Relaxed structures: Pm-3n Cr3Si(111) on P63/mmc Sm(0001)

1 cell of Cr3Si(111) on 3 of Sm(0001), with [10-1] along [1-100]; the film is strained by −0.4% and −0.4% in the plane and +0.3% along its normal. The learned potential PET-MAD placed the film on the substrate, for up to three pairs of terminations. DFT then relaxed up to 6 Å on each side of the interface, with the rest of the substrate held and the rest of the film rigid, and the same atoms of each slab alone.

The interface (27 Cr, 9 Si and 12 Sm atoms), relaxed in r2SCAN+rVV10:
48
Lattice="0 6.2897 0 -5.447 -3.1448 0 0 0 34.56" pbc="T T F"
Sm -5.445 -1.056 6.767
Sm -3.63 2.089 6.767
Sm -1.814 5.233 6.767
Sm -3.626 0.001 9.552
Sm -5.442 3.146 9.552
Sm -1.81 3.146 9.552
Sm -3.646 -2.093 12.415
Sm -1.82 1.049 12.418
Sm -0.01 4.195 12.425
Sm -3.711 -0.055 15.475
Sm -0.035 0.074 15.488
Sm -1.783 3.115 15.474
Si -3.659 2.084 17.241
Cr -3.164 -1.788 17.8
Cr -1.818 0.434 17.794
Cr -0.559 4.457 17.796
Si -0.032 2.084 18.168
Cr -3.639 0.466 18.977
Cr -5.07 2.873 18.98
Cr -2.269 2.91 18.98
Si -1.844 -1.063 19.748
Cr -4.144 -1.822 20.302
Cr -1.351 1.308 20.301
Cr -0.035 3.616 20.303
Si -3.658 2.081 20.903
Cr -3.215 -0.274 21.613
Cr -0.472 -0.271 21.611
Cr -1.841 3.645 21.612
Si -0.028 2.082 22.266
Cr -5.02 1.296 22.901
Cr -2.298 1.297 22.901
Cr -3.659 3.653 22.901
Si -1.843 -1.063 23.526
Cr -4.09 -0.275 24.181
Cr -0.037 0.489 24.182
Cr -1.402 2.886 24.183
Si -3.661 2.081 24.856
Cr -3.189 -1.829 25.473
Cr -1.835 0.485 25.473
Cr -0.507 4.445 25.475
Si -0.029 2.081 25.989
Cr -3.776 0.51 26.85
Cr -2.243 2.766 26.843
Cr -4.962 2.966 26.85
Si -1.848 -1.064 27.422
Cr -4.162 -1.797 27.895
Cr -1.323 1.31 27.895
Cr -0.048 3.589 27.895

The slab of P63/mmc Sm(0001) alone (12 Sm atoms), relaxed in r2SCAN+rVV10:
12
Lattice="0 6.2897 0 -5.447 -3.1448 0 0 0 21.6" pbc="T T F"
Sm -5.445 -1.056 6.582
Sm -3.63 2.089 6.582
Sm -1.814 5.233 6.582
Sm -3.626 0.001 9.367
Sm -5.442 3.146 9.367
Sm -1.81 3.146 9.367
Sm -3.651 -2.085 12.354
Sm -1.835 1.061 12.354
Sm -0.02 4.205 12.354
Sm -3.628 -0.002 15.15
Sm -5.444 3.143 15.151
Sm -1.813 3.142 15.151

The strained slab of Pm-3n Cr3Si(111) alone (27 Cr and 9 Si atoms), relaxed in r2SCAN+rVV10:
36
Lattice="0 6.2897 0 -5.447 -3.1448 0 0 0 24" pbc="T T F"
Si -3.659 2.081 6.599
Cr -3.206 -1.782 7.319
Cr -1.781 0.478 7.324
Cr -0.544 4.4 7.324
Si -0.025 2.08 7.927
Cr -3.551 0.501 8.455
Cr -5.079 2.776 8.458
Cr -2.344 2.962 8.458
Si -1.844 -1.065 9.229
Cr -4.121 -1.84 9.847
Cr -1.374 1.294 9.846
Cr -0.035 3.637 9.848
Si -3.658 2.079 10.422
Cr -3.225 -0.278 11.11
Cr -0.469 -0.266 11.108
Cr -1.833 3.635 11.107
Si -0.028 2.078 11.792
Cr -5.019 1.293 12.419
Cr -2.297 1.294 12.419
Cr -3.658 3.65 12.419
Si -1.843 5.224 13.044
Cr -4.09 -0.278 13.699
Cr -0.037 0.486 13.7
Cr -1.401 2.883 13.7
Si -3.66 2.078 14.374
Cr -3.189 -1.832 14.991
Cr -1.835 0.482 14.992
Cr -0.506 4.442 14.993
Si -0.028 2.079 15.508
Cr -3.776 0.507 16.368
Cr -2.242 2.763 16.361
Cr -4.962 2.963 16.368
Si -1.847 -1.067 16.94
Cr -4.161 -1.8 17.413
Cr -1.323 1.307 17.413
Cr -0.048 3.586 17.414

The interface (27 Cr, 9 Si and 12 Sm atoms), relaxed in r2SCAN+rVV10:
48
Lattice="0 6.2897 0 -5.447 -3.1448 0 0 0 35.84" pbc="T T F"
Sm -5.445 -1.056 7.139
Sm -3.63 2.089 7.139
Sm -1.814 5.233 7.139
Sm -3.626 0.001 9.924
Sm -5.442 3.146 9.924
Sm -1.81 3.146 9.924
Sm -3.635 -2.098 12.811
Sm -1.839 1.048 12.817
Sm -0.012 4.211 12.81
Sm -3.556 0.051 15.828
Sm -1.934 3.207 15.829
Sm -0.023 6.175 15.83
Cr -4.209 -1.837 17.901
Cr -5.415 0.428 17.897
Cr -1.333 1.4 17.897
Si -3.654 2.094 18.29
Cr -3.196 -0.351 18.975
Cr -0.554 -0.225 18.971
Cr -1.765 3.715 18.971
Si -0.023 2.094 19.824
Cr -4.982 1.333 20.341
Cr -2.329 1.323 20.341
Cr -3.645 3.628 20.342
Si -1.834 -1.051 20.967
Cr -4.095 -0.25 21.647
Cr -0.01 0.504 21.647
Cr -1.402 2.88 21.649
Si -3.652 2.092 22.32
Cr -3.19 -1.828 22.933
Cr -1.831 0.508 22.935
Cr -0.488 4.455 22.934
Si -0.021 2.094 23.576
Cr -3.662 0.508 24.242
Cr -5.02 2.895 24.241
Cr -2.272 2.878 24.241
Si -1.837 -1.051 24.917
Cr -4.126 -1.84 25.509
Cr -1.375 1.329 25.508
Cr -0.007 3.65 25.508
Si -3.652 2.094 26.104
Cr -3.157 -0.184 26.891
Cr -1.929 3.662 26.894
Cr -0.424 5.948 26.887
Si -0.023 2.094 27.408
Cr -4.999 1.321 28.009
Cr -2.312 1.315 28.008
Cr -3.647 3.644 28.008
Si -1.834 -1.046 28.785

The strained slab of Pm-3n Cr3Si(111) alone (27 Cr and 9 Si atoms), relaxed in r2SCAN+rVV10:
36
Lattice="0 6.2897 0 -5.447 -3.1448 0 0 0 24" pbc="T T F"
Cr -4.173 -1.86 6.539
Cr -5.414 0.468 6.538
Cr -1.367 1.379 6.536
Si -3.653 2.091 7.009
Cr -3.246 -0.362 7.592
Cr -0.533 -0.177 7.587
Cr -1.733 3.673 7.588
Si -0.022 2.092 8.436
Cr -4.985 1.328 8.992
Cr -2.324 1.319 8.993
Cr -3.646 3.628 8.995
Si -1.834 -1.052 9.566
Cr -4.095 -0.246 10.272
Cr -0.006 0.5 10.272
Cr -1.408 2.875 10.273
Si -3.652 2.09 10.961
Cr -3.184 -1.828 11.56
Cr -1.833 0.501 11.563
Cr -0.492 4.457 11.561
Si -0.021 2.092 12.207
Cr -3.662 0.506 12.873
Cr -5.02 2.893 12.872
Cr -2.273 2.876 12.872
Si -1.837 -1.053 13.547
Cr -4.127 -1.842 14.14
Cr -1.375 1.327 14.139
Cr -0.007 3.648 14.139
Si -3.653 2.092 14.734
Cr -3.158 -0.186 15.522
Cr -1.929 3.66 15.525
Cr -0.425 5.946 15.518
Si -0.023 2.092 16.039
Cr -4.999 1.319 16.639
Cr -2.313 1.313 16.639
Cr -3.647 3.642 16.639
Si -1.834 -1.048 17.416
